Relaxed structures: I4/mmm Ba2ZnN2(001) on I-42d CuAlTe2(001)

2 cells of Ba2ZnN2(001) on 1 of CuAlTe2(001), with [110] along [100]; the film is strained by +2.6% and +2.6% in the plane and −1.2% along its normal. The learned potential PET-MAD placed the film on the substrate, for up to three pairs of terminations. DFT then relaxed up to 6 Å on each side of the interface, with the rest of the substrate held and the rest of the film rigid, and the same atoms of each slab alone.

The interface (7 Al, 16 Ba, 7 Cu, 16 N, 14 Te and 8 Zn atoms), relaxed in r2SCAN+rVV10:
68
Lattice="6.0173 0 0 0 6.0173 0 0 0 60.48" pbc="T T F"
Te 4.414 4.869 6.632
Cu 3.63 3.642 8.63
Al 5.474 5.573 8.724
Te 4.419 1.603 9.993
Te 1.518 4.511 9.951
Cu 2.993 6.016 11.45
Al 0.026 3.001 11.498
Te 1.504 1.451 12.98
Te 4.513 4.566 12.98
Cu 0 0 14.475
Al 3.009 3.009 14.475
Te 4.566 1.504 15.97
Te 1.451 4.513 15.97
Al 3.009 0 17.465
Cu 0 3.009 17.465
Te 1.504 1.558 18.96
Te 4.513 4.459 18.96
Al 0 0 20.455
Cu 3.009 3.009 20.455
Te 4.459 1.504 21.95
Te 1.558 4.513 21.95
Al 0.013 2.971 23.448
Cu 3.053 5.979 23.488
Te 1.61 1.539 24.97
Te 4.678 4.629 24.983
Al 2.376 3.864 25.985
Cu 0.682 5.546 26.26
Te 1.746 4.691 28.446
Ba 1.847 1.658 30.428
Ba 4.807 4.618 30.421
N 4.364 2.095 31.005
N 1.37 5.087 30.989
Zn 4.865 1.65 32.674
Zn 1.903 4.613 32.651
N 5.18 1.375 34.449
N 2.156 4.399 34.426
Ba 1.984 1.538 34.534
Ba 5.003 4.557 34.533
Ba 5.024 1.521 36.975
Ba 2.015 4.529 36.975
N 2.015 1.517 37.134
N 5.023 4.525 37.134
Zn 2.015 1.519 38.959
Zn 5.024 4.528 38.959
N 2.016 1.52 40.784
N 5.025 4.528 40.784
Ba 5.025 1.521 40.943
Ba 2.016 4.53 40.943
Ba 2.015 1.521 43.354
Ba 5.024 4.529 43.354
N 5.023 1.517 43.513
N 2.015 4.525 43.513
Zn 5.024 1.519 45.338
Zn 2.015 4.528 45.338
N 5.025 1.52 47.163
N 2.016 4.528 47.163
Ba 2.016 1.521 47.321
Ba 5.025 4.53 47.321
Ba 5.023 1.52 49.713
Ba 2.015 4.529 49.713
N 2.012 1.52 49.838
N 5.021 4.529 49.838
Zn 2.024 1.519 51.656
Zn 5.032 4.528 51.656
N 2.038 1.519 53.462
N 5.046 4.527 53.462
Ba 5.043 1.525 53.795
Ba 2.035 4.534 53.795

The strained slab of I4/mmm Ba2ZnN2(001) alone (16 Ba, 16 N and 8 Zn atoms), relaxed in r2SCAN+rVV10:
40
Lattice="6.0173 0 0 0 6.0173 0 0 0 38.4" pbc="T T F"
Ba 1.917 1.617 7.627
Ba 4.925 4.625 7.627
N 4.511 2.022 7.95
N 1.502 5.031 7.95
Zn 4.924 1.63 9.671
Zn 1.915 4.638 9.671
N 5.175 1.393 11.453
N 2.167 4.402 11.453
Ba 2.012 1.541 11.601
Ba 5.02 4.549 11.6
Ba 5.043 1.52 14.008
Ba 2.035 4.529 14.008
N 2.034 1.516 14.168
N 5.043 4.524 14.168
Zn 2.035 1.518 15.993
Zn 5.043 4.527 15.993
N 2.035 1.519 17.817
N 5.044 4.527 17.817
Ba 5.044 1.521 17.976
Ba 2.035 4.529 17.976
Ba 2.035 1.52 20.387
Ba 5.043 4.529 20.387
N 5.043 1.516 20.547
N 2.034 4.524 20.547
Zn 5.043 1.518 22.371
Zn 2.035 4.527 22.371
N 5.044 1.519 24.196
N 2.035 4.527 24.196
Ba 2.035 1.521 24.355
Ba 5.044 4.529 24.355
Ba 5.043 1.519 26.747
Ba 2.034 4.528 26.747
N 2.031 1.519 26.871
N 5.04 4.528 26.871
Zn 2.043 1.518 28.69
Zn 5.052 4.527 28.69
N 2.057 1.518 30.496
N 5.066 4.527 30.496
Ba 5.063 1.524 30.828
Ba 2.054 4.533 30.828
